Relaxed structures from a DFT study of an O vacancy holding one H in amorphous In-Ga-Zn oxide (In:Ga:Zn = 3:2:1)

They can include metastable forms and reference structures, such as a clean host or a free molecule. Learned potentials proposed many of the starting structures, and made any amorphous part.

A periodic cell (Ga24HIn36O101Zn12, charge +1), relaxed in r2SCAN:
174
Lattice="13.0278 0 0 0 13.0278 0 0 0 13.0278" pbc="T T T"
O 11.882 1.258 0.009
Ga 2.754 5.596 0.096
In 3.702 0.838 0.249
O 7.593 5.943 0.176
O 8.5 10.132 0.249
In 6.261 10.991 0.239
O 8.955 1.007 0.335
O 7.039 2.902 0.335
O 4.463 6.062 0.651
O 9.74 7.881 0.733
O 3.97 3.046 0.812
Ga 10.325 9.712 0.836
In 12.765 5.171 0.941
O 11.009 11.425 0.961
Ga 2.78 10.613 1.146
O 5.776 12.898 1.087
O 1.067 9.926 1.246
In 7.619 8.098 1.305
In 10.506 2.325 1.378
O 1.757 4.821 1.37
Zn 7.529 4.459 1.57
O 0.5 12.662 1.714
In 7.419 1.222 1.763
O 3.469 8.71 1.812
O 11.631 3.902 2.036
Ga 2.632 3.291 2.075
O 9.301 5.56 2.109
O 1.024 2.428 2.248
O 6.529 10.157 2.199
O 3.198 0.803 2.275
In 12.619 10.899 2.408
O 8.659 2.884 2.521
Ga 4.9 6.04 2.47
O 12.292 6.594 2.495
O 5.886 7.619 2.649
O 3.855 11.114 2.58
O 11.044 9.416 2.685
Ga 1.442 0.738 2.787
In 10.369 7.34 2.762
Ga 4.941 9.361 2.797
O 6.103 4.7 2.926
O 11.234 1.409 3.103
O 8.464 12.829 3.093
In 4.873 12.897 3.129
O 8.465 8.094 3.32
O 6.157 1.574 3.418
Zn 2.632 7.846 3.378
O 3.416 6.088 3.512
In 12.593 2.973 3.685
Zn 7.609 11.034 3.659
Ga 10.155 0.146 3.847
O 3.35 3.186 3.782
In 9.361 4.348 3.788
O 11.365 11.781 4.087
O 1.033 10.902 4.177
In 5.392 3.254 4.309
O 4.072 9.253 4.437
Zn 2.937 11.006 4.417
O 0.758 0.97 4.521
O 0.713 4.538 4.48
In 12.758 6.384 4.529
In 7.04 7.207 4.568
O 1.176 7.868 4.552
O 6.157 12.05 4.661
O 11.101 4.116 4.784
Zn 7.616 0.605 4.856
In 10.636 9.755 4.897
In 2.675 4.766 5.017
O 3.609 12.843 4.961
H 5.432 6.633 5.1
O 11.047 7.648 5.12
O 8.805 10.684 5.124
O 8.261 5.489 5.154
O 9.515 0.834 5.434
In 12.945 12.208 5.418
In 2.22 1.149 6.022
In 1.032 9.285 5.995
O 6.359 1.355 6.145
O 4.545 4.001 6.086
O 6.807 8.798 6.168
O 12.292 10.387 6.236
Ga 5.179 12.92 6.152
In 4.757 9.502 6.352
Ga 11.455 4.312 6.553
O 2.745 10.32 6.607
O 12.505 5.856 6.72
O 2.62 6.019 6.657
Zn 10.546 1.271 6.976
Ga 8.25 5.45 7.017
Zn 4.583 5.933 7.026
O 12.041 2.637 7.053
O 1.87 2.923 7.081
In 8.188 10.252 7.083
O 1.009 12.796 7.131
O 3.852 0.772 7.349
O 6.511 6.141 7.286
O 10.113 9.38 7.275
O 5.173 11.383 7.297
In 11.013 7.401 7.419
O 10.047 4.949 7.497
O 0.448 8.063 7.603
Zn 7.234 1.986 7.718
Ga 1.184 6.278 7.774
O 4.707 7.962 7.81
In 3.867 3.005 7.891
Ga 6.694 7.821 7.903
O 7.658 3.965 8.004
O 8.815 7.109 8.02
Zn 11.327 10.669 7.957
In 3.124 11.847 8.081
O 9.097 1.678 8.249
O 11.187 12.699 8.192
Ga 0.371 3.047 8.283
O 7.849 11.93 8.371
O 4.348 4.928 8.849
O 7.122 9.346 8.798
O 5.683 2.327 8.942
O 0.746 4.793 8.956
In 9.401 3.62 9.2
In 0.081 12.791 9.159
O 2.273 7.09 9.307
Ga 3.776 8.256 9.375
O 12.517 10.481 9.421
In 6.067 11.109 9.355
In 9.379 12.92 9.384
Zn 0.514 8.64 9.476
O 11.371 3.645 9.642
In 6.331 4.365 9.611
O 11.916 7.364 9.645
O 3.938 10.04 9.559
O 0.264 1.837 9.744
O 3.118 2.287 9.748
O 1.93 12.144 9.696
Ga 8.72 7.013 9.886
O 4.599 12.492 9.989
Ga 4.636 1.281 10.087
O 6.986 6.446 10.136
Ga 3.368 5.759 10.174
In 12.154 5.407 10.451
O 7.893 3.207 10.604
O 9.762 5.712 10.668
O 9.23 8.517 10.82
O 4.383 7.232 10.851
O 9.77 11.448 10.914
O 9.918 1.226 10.958
In 1.71 2.932 11.105
In 2.973 11.09 11.132
O 1.28 9.577 11.179
In 11.64 2.462 11.329
Ga 12.671 10.536 11.263
O 6.888 10.95 11.287
Zn 11.016 7.92 11.38
Ga 8.542 10.123 11.379
O 2.701 4.74 11.496
O 5.503 4.724 11.537
O 12.68 12.338 11.555
O 5.018 1.633 11.845
O 0.006 3.985 11.888
Ga 6.309 6.428 11.899
Ga 8.537 2.424 12.097
O 11.836 9.329 12.428
O 11.732 6.286 12.455
In 10.459 12.713 12.479
O 1.789 1.512 12.565
O 9.988 3.524 12.644
Ga 5.357 3.291 12.653
O 2.096 7.271 12.737
O 6.223 8.151 12.714
O 4.197 10.238 12.767
In 9.674 5.677 12.882
In 4.094 8.112 12.868
Zn 0.746 8.58 12.94
O 2.457 12.09 12.935
Ga 0.548 0.22 12.978

A periodic cell (Ga24HIn36O101Zn12, charge +1), relaxed in HSE06:
174
Lattice="13.0278 0 0 0 13.0278 0 0 0 13.0278" pbc="T T T"
In 9.785 5.727 0.016
Ga 2.786 5.588 0.072
In 3.658 0.84 0.239
O 8.507 10.13 0.242
In 6.246 11.002 0.237
O 8.986 1.053 0.347
O 7.038 2.876 0.339
O 7.667 5.906 0.29
O 4.478 6.05 0.672
O 3.966 3.031 0.81
O 9.744 7.899 0.781
Ga 10.338 9.723 0.807
O 11.026 11.435 0.929
In 12.844 5.271 1.052
Ga 2.801 10.582 1.103
O 5.822 12.891 1.094
O 1.077 9.92 1.218
In 7.632 8.119 1.345
In 10.518 2.382 1.376
O 1.811 4.835 1.376
Zn 7.541 4.426 1.612
O 0.509 12.678 1.681
In 7.444 1.222 1.765
O 3.486 8.693 1.79
O 11.719 3.902 1.979
Ga 2.663 3.303 2.086
O 9.408 5.59 2.206
O 6.531 10.139 2.176
O 3.212 0.788 2.264
O 1.065 2.436 2.258
In 12.629 10.91 2.365
O 8.668 2.929 2.544
Ga 4.911 6.039 2.483
O 3.87 11.111 2.534
O 12.312 6.642 2.584
O 5.893 7.616 2.687
O 11.047 9.46 2.678
Ga 1.456 0.739 2.767
In 10.391 7.394 2.825
Ga 4.939 9.354 2.776
O 6.102 4.696 2.956
O 11.237 1.458 3.091
O 8.482 12.837 3.083
In 4.89 12.894 3.099
O 8.46 8.11 3.347
O 6.163 1.58 3.398
Zn 2.634 7.84 3.377
O 3.44 6.096 3.537
In 12.618 3.01 3.649
Zn 7.619 11.041 3.653
Ga 10.171 0.183 3.828
O 3.372 3.203 3.788
In 9.344 4.369 3.862
O 11.374 11.816 4.073
O 1.013 10.883 4.151
In 5.396 3.241 4.313
Zn 2.916 11.02 4.339
O 4.048 9.279 4.407
O 0.788 0.942 4.5
O 0.73 4.549 4.506
In 12.753 6.384 4.59
In 7.039 7.217 4.585
O 1.204 7.839 4.596
O 6.153 12.047 4.63
O 11.16 4.189 4.714
Zn 7.618 0.606 4.848
In 10.644 9.804 4.878
O 3.605 12.828 4.93
In 2.689 4.776 5.017
O 11.086 7.725 5.127
O 8.801 10.668 5.136
O 8.224 5.517 5.179
H 5.439 6.637 5.165
O 9.516 0.853 5.406
In 12.958 12.204 5.389
In 2.215 1.12 6.015
In 1.009 9.292 5.978
O 6.315 1.336 6.105
O 4.562 3.992 6.094
Ga 5.154 12.898 6.119
O 6.751 8.834 6.156
O 12.279 10.403 6.223
In 4.693 9.539 6.312
Ga 11.44 4.255 6.515
O 2.702 10.324 6.613
O 2.598 5.963 6.688
O 12.392 5.837 6.762
Zn 10.521 1.263 6.972
O 12.067 2.601 7.038
Ga 8.264 5.39 7.05
Zn 4.613 5.885 7.017
O 1.898 2.893 7.059
In 8.182 10.23 7.086
O 0.975 12.802 7.112
O 9.825 4.358 7.247
O 3.835 0.745 7.326
O 10.097 9.402 7.321
O 5.153 11.373 7.279
O 6.577 6.195 7.375
In 11.126 7.52 7.448
O 0.399 8.048 7.567
Zn 7.116 1.985 7.699
O 4.609 7.973 7.75
Ga 1.154 6.252 7.783
In 3.86 3.001 7.899
Ga 6.518 7.889 7.858
O 7.509 3.937 8.019
Zn 11.323 10.706 7.957
O 9.158 6.835 8.076
In 3.115 11.843 8.075
O 8.977 1.537 8.2
Ga 0.405 3.032 8.237
O 11.166 12.713 8.221
O 7.841 11.85 8.405
O 7.087 9.303 8.785
O 0.716 4.766 8.929
O 4.348 4.923 8.86
O 5.627 2.307 8.976
In 9.327 3.401 9.088
In 0.074 12.809 9.155
O 2.229 7.092 9.287
Ga 3.718 8.267 9.35
O 12.518 10.487 9.417
In 6.049 11.089 9.356
In 9.354 12.886 9.4
Zn 0.517 8.637 9.482
O 3.909 10.044 9.529
O 0.195 1.857 9.706
O 3.068 2.259 9.728
O 11.203 3.774 9.707
In 6.316 4.371 9.656
O 12.005 7.367 9.673
O 1.916 12.141 9.675
Ga 8.761 7.046 9.889
O 4.585 12.472 9.976
Ga 4.583 1.257 10.094
Ga 3.352 5.78 10.16
O 7.086 6.381 10.221
In 12.15 5.441 10.522
O 7.908 3.248 10.61
O 9.228 8.653 10.671
O 4.356 7.259 10.79
O 9.89 1.275 10.929
O 9.917 6.071 10.949
O 9.731 11.516 10.958
In 1.685 2.935 11.079
In 2.959 11.086 11.114
O 1.274 9.593 11.181
In 11.599 2.516 11.3
Ga 12.656 10.539 11.259
O 6.857 10.941 11.29
Zn 10.956 7.903 11.351
Ga 8.527 10.157 11.382
O 2.725 4.729 11.477
O 12.673 12.341 11.547
O 5.537 4.719 11.59
O 4.973 1.619 11.846
O 0.014 3.964 11.813
Ga 6.446 6.35 11.983
Ga 8.551 2.474 12.109
O 11.801 9.325 12.393
O 1.77 1.497 12.524
In 10.449 12.757 12.488
O 11.893 6.316 12.58
Ga 5.359 3.259 12.665
O 9.98 3.571 12.678
O 2.141 7.267 12.726
O 6.262 8.072 12.737
O 4.217 10.196 12.735
In 4.141 8.079 12.838
Zn 0.748 8.555 12.911
O 2.514 12.074 12.915
Ga 0.492 0.263 12.959
O 11.858 1.291 13

A periodic cell (Ga24HIn36O101Zn12, charge +1), relaxed in r2SCAN:
174
Lattice="13.0278 0 0 0 13.0278 0 0 0 13.0278" pbc="T T T"
O 11.869 1.228 0.019
Ga 2.731 5.604 0.116
In 3.723 0.773 0.234
O 7.551 5.901 0.195
O 8.514 10.224 0.216
O 8.947 0.979 0.326
In 6.284 10.946 0.253
O 7.044 2.91 0.385
O 3.825 2.985 0.532
O 9.693 7.917 0.685
O 4.402 6.008 0.843
Ga 10.306 9.734 0.822
In 12.71 5.098 0.958
O 11.041 11.425 0.956
O 5.802 12.85 1.119
Ga 2.815 10.591 1.156
O 1.09 9.924 1.257
In 10.512 2.264 1.38
O 1.712 4.821 1.363
In 7.59 8.017 1.367
Zn 7.537 4.457 1.65
O 0.559 12.65 1.736
In 7.44 1.187 1.777
O 3.502 8.708 1.897
Ga 2.684 3.28 1.957
O 9.345 5.56 2.023
O 11.583 3.859 2.143
O 6.556 10.086 2.228
O 3.253 0.928 2.309
O 1.103 2.451 2.332
In 12.643 10.894 2.418
O 8.685 2.864 2.516
O 12.295 6.545 2.5
O 3.863 11.147 2.575
Ga 4.792 5.829 2.678
In 10.405 7.341 2.677
O 11.065 9.401 2.655
Ga 1.487 0.736 2.814
O 5.876 7.53 2.843
Ga 4.991 9.3 2.881
O 11.231 1.36 3.104
O 8.48 12.797 3.104
O 3.869 3.944 3.193
O 6.375 4.897 3.233
In 4.887 12.9 3.154
O 8.526 8.054 3.302
O 6.145 1.598 3.379
Zn 2.705 7.922 3.536
In 9.6 4.318 3.656
Zn 7.616 11.007 3.693
In 12.633 2.89 3.751
Ga 10.171 0.097 3.862
O 3.682 6.363 4.036
O 11.385 11.733 4.088
O 1.029 10.872 4.233
In 5.535 3.26 4.391
O 0.776 4.531 4.396
Zn 2.929 11.035 4.386
O 0.663 0.911 4.504
In 12.828 6.37 4.526
In 7.139 7.018 4.503
O 4.058 9.342 4.487
O 1.146 7.922 4.562
O 6.217 12.1 4.694
H 2.799 2.532 4.839
Zn 7.648 0.577 4.89
O 11.151 3.951 4.882
In 10.678 9.723 4.869
In 2.731 4.676 4.963
O 3.625 12.792 4.979
O 8.562 5.488 5.072
O 8.862 10.658 5.135
O 11.153 7.664 5.166
O 9.535 0.766 5.464
In 12.943 12.195 5.462
In 2.197 1.282 5.99
O 6.742 8.855 5.967
In 1.023 9.306 6.035
O 6.362 1.447 6.102
O 4.528 3.957 6.089
Ga 5.165 12.979 6.155
O 12.258 10.385 6.291
O 6.432 6.247 6.443
In 4.729 9.559 6.409
Ga 11.442 4.333 6.623
O 12.589 5.798 6.7
O 2.593 5.895 6.673
O 2.721 10.269 6.747
Ga 8.259 5.475 6.894
Zn 10.531 1.313 6.99
Zn 4.529 5.888 6.993
In 8.199 10.239 7.061
O 1.045 12.835 7.138
O 11.985 2.665 7.18
O 3.849 0.827 7.344
O 1.787 2.893 7.341
O 5.145 11.444 7.298
In 11.228 7.431 7.408
O 10.095 9.271 7.391
O 10.089 5.166 7.542
Ga 6.686 7.802 7.598
O 0.433 8.024 7.621
Zn 7.234 2.084 7.692
Ga 1.214 6.231 7.797
O 4.754 7.86 7.787
In 3.81 2.999 7.949
O 7.604 4.131 7.997
O 8.406 7.067 7.98
Zn 11.264 10.655 8.006
In 3.086 11.938 8.054
O 11.175 12.709 8.205
O 9.082 1.807 8.254
Ga 0.295 3.071 8.434
O 7.867 11.935 8.355
O 7.015 9.346 8.616
O 4.386 4.947 8.844
O 5.698 2.33 8.945
O 0.723 4.846 9.055
In 9.384 3.792 9.235
In 0.08 12.787 9.169
O 2.335 7.109 9.293
In 6.058 11.097 9.323
Ga 3.89 8.213 9.401
O 12.529 10.476 9.41
In 9.353 12.985 9.357
Zn 0.567 8.622 9.499
O 4.017 9.988 9.586
O 11.366 3.695 9.685
In 6.298 4.313 9.695
O 11.932 7.374 9.678
O 1.922 12.119 9.714
Ga 8.565 7.049 9.844
O 0.236 1.823 9.868
O 3.198 2.324 9.889
O 4.58 12.476 9.956
Ga 4.688 1.254 10.113
Ga 3.372 5.753 10.182
O 6.892 6.386 10.178
In 12.209 5.427 10.51
O 7.896 3.226 10.626
O 9.659 5.744 10.589
O 9.163 8.53 10.758
O 4.393 7.191 10.929
O 9.761 11.466 10.864
O 9.9 1.23 10.963
In 3.005 11.046 11.117
In 1.741 2.919 11.219
O 1.286 9.562 11.182
Ga 12.672 10.513 11.249
In 11.635 2.447 11.337
O 6.851 10.9 11.263
Zn 10.944 7.926 11.352
Ga 8.536 10.156 11.355
O 2.608 4.806 11.492
O 5.43 4.687 11.59
O 12.665 12.308 11.568
O 5.173 1.499 11.864
Ga 6.252 6.395 11.935
O 13.017 3.956 11.971
Ga 8.544 2.402 12.104
O 11.821 9.308 12.406
O 11.664 6.256 12.46
In 10.447 12.683 12.459
O 1.771 1.452 12.615
Ga 5.386 3.201 12.636
O 9.992 3.505 12.647
In 9.613 5.65 12.818
O 2.107 7.296 12.784
O 6.205 8.107 12.801
O 4.213 10.194 12.788
Zn 0.74 8.59 12.949
O 2.493 12.052 12.927
Ga 0.526 0.176 12.992
In 4.092 8.078 12.973

A periodic cell (Ga24HIn36O101Zn12, charge +1), relaxed in HSE06:
174
Lattice="13.0278 0 0 0 13.0278 0 0 0 13.0278" pbc="T T T"
O 11.845 1.256 0.001
Ga 2.754 5.607 0.106
In 3.672 0.77 0.235
O 8.534 10.275 0.198
O 8.979 1.02 0.343
O 7.599 5.861 0.27
In 6.289 10.951 0.264
O 7.045 2.865 0.363
O 3.83 2.958 0.565
O 9.668 7.933 0.704
Ga 10.314 9.739 0.766
O 4.417 5.992 0.858
O 11.081 11.418 0.906
In 12.747 5.136 1.002
Ga 2.845 10.568 1.131
O 5.855 12.831 1.137
O 1.11 9.915 1.233
In 10.515 2.318 1.385
O 1.732 4.836 1.357
In 7.59 7.997 1.411
Zn 7.544 4.416 1.656
O 0.561 12.663 1.709
In 7.46 1.175 1.778
O 3.531 8.68 1.89
Ga 2.68 3.301 1.958
O 11.641 3.862 2.125
O 9.415 5.584 2.079
O 6.575 10.047 2.212
O 3.25 0.866 2.299
O 1.124 2.457 2.351
In 12.661 10.898 2.369
O 8.691 2.891 2.525
O 12.304 6.562 2.56
O 11.081 9.425 2.624
O 3.895 11.115 2.553
Ga 4.819 5.825 2.692
In 10.429 7.375 2.681
Ga 1.487 0.736 2.807
O 5.902 7.51 2.886
Ga 5 9.292 2.874
O 11.235 1.392 3.09
O 8.504 12.791 3.1
In 4.905 12.882 3.131
O 3.837 3.922 3.222
O 6.353 4.829 3.209
O 8.551 8.067 3.32
O 6.152 1.585 3.369
Zn 2.728 7.899 3.536
In 12.634 2.916 3.741
In 9.556 4.342 3.705
Zn 7.635 10.997 3.701
Ga 10.192 0.119 3.841
O 3.688 6.334 4.037
O 11.406 11.751 4.059
O 1.042 10.863 4.206
In 5.498 3.231 4.368
O 0.758 4.541 4.449
Zn 2.95 11.025 4.358
O 0.667 0.899 4.492
In 7.166 7.081 4.549
O 4.083 9.336 4.487
In 12.833 6.392 4.561
O 1.182 7.906 4.587
O 6.222 12.076 4.663
H 2.794 2.499 4.823
In 10.696 9.767 4.81
Zn 7.655 0.556 4.883
O 11.141 3.963 4.873
In 2.722 4.666 4.969
O 3.638 12.777 4.951
O 8.527 5.515 5.094
O 11.198 7.748 5.186
O 8.872 10.622 5.166
O 9.55 0.762 5.443
In 12.97 12.183 5.428
In 2.2 1.269 5.979
O 6.75 8.832 5.964
In 1.044 9.33 6.002
O 6.342 1.395 6.081
O 4.509 3.914 6.082
Ga 5.153 12.946 6.127
O 12.26 10.386 6.266
O 6.399 6.238 6.442
In 4.734 9.553 6.409
Ga 11.39 4.35 6.622
O 2.566 5.849 6.691
O 12.498 5.846 6.735
O 2.729 10.285 6.722
Ga 8.194 5.433 6.917
Zn 10.536 1.281 6.981
Zn 4.508 5.859 6.997
In 8.219 10.197 7.094
O 1.026 12.837 7.116
O 11.938 2.697 7.221
O 3.836 0.805 7.324
O 1.791 2.871 7.332
O 5.146 11.429 7.285
In 11.361 7.594 7.402
O 9.947 4.952 7.538
O 10.106 9.287 7.486
Ga 6.659 7.778 7.589
O 0.499 8.055 7.6
Zn 7.135 2.057 7.68
Ga 1.208 6.229 7.823
O 4.728 7.857 7.769
In 3.8 2.98 7.952
O 7.495 4.071 7.975
O 8.348 7.017 8.016
Zn 11.282 10.708 7.993
In 3.087 11.932 8.042
O 9.006 1.704 8.2
O 11.174 12.733 8.225
Ga 0.306 3.076 8.404
O 7.887 11.87 8.395
O 6.954 9.333 8.582
O 4.385 4.923 8.857
O 5.662 2.31 8.985
O 0.664 4.841 9.04
In 9.345 3.593 9.108
In 0.09 12.807 9.169
O 2.335 7.087 9.292
In 6.047 11.084 9.321
Ga 3.887 8.203 9.395
O 12.537 10.498 9.406
In 9.347 12.972 9.371
Zn 0.594 8.649 9.502
O 12.003 7.391 9.634
O 3.993 9.977 9.581
In 6.293 4.307 9.714
O 1.922 12.109 9.689
O 0.181 1.844 9.837
O 11.235 3.782 9.776
O 3.151 2.295 9.873
Ga 8.537 7.117 9.874
O 4.567 12.458 9.93
Ga 4.638 1.229 10.121
Ga 3.384 5.752 10.19
O 6.94 6.331 10.263
In 12.18 5.462 10.547
O 7.937 3.298 10.62
O 9.114 8.689 10.629
O 9.799 6.115 10.796
O 9.866 1.285 10.948
O 4.397 7.19 10.905
O 9.755 11.542 10.893
In 2.999 11.042 11.103
In 1.714 2.921 11.199
Zn 10.865 7.94 11.226
O 1.271 9.583 11.187
Ga 12.648 10.525 11.246
In 11.606 2.492 11.337
Ga 8.518 10.237 11.35
O 6.821 10.938 11.272
O 2.642 4.781 11.496
O 5.452 4.654 11.624
O 12.665 12.32 11.559
O 5.111 1.471 11.872
O 0.004 3.947 11.927
Ga 6.314 6.319 12.013
Ga 8.562 2.451 12.106
O 11.77 9.288 12.339
O 11.78 6.258 12.548
In 10.431 12.725 12.479
O 1.751 1.441 12.584
Ga 5.375 3.158 12.649
O 9.985 3.554 12.681
O 2.148 7.299 12.772
O 6.23 8.038 12.832
O 4.237 10.161 12.777
In 9.688 5.716 12.905
Zn 0.746 8.577 12.918
O 2.544 12.031 12.91
Ga 0.474 0.214 12.982
In 4.128 8.059 12.959
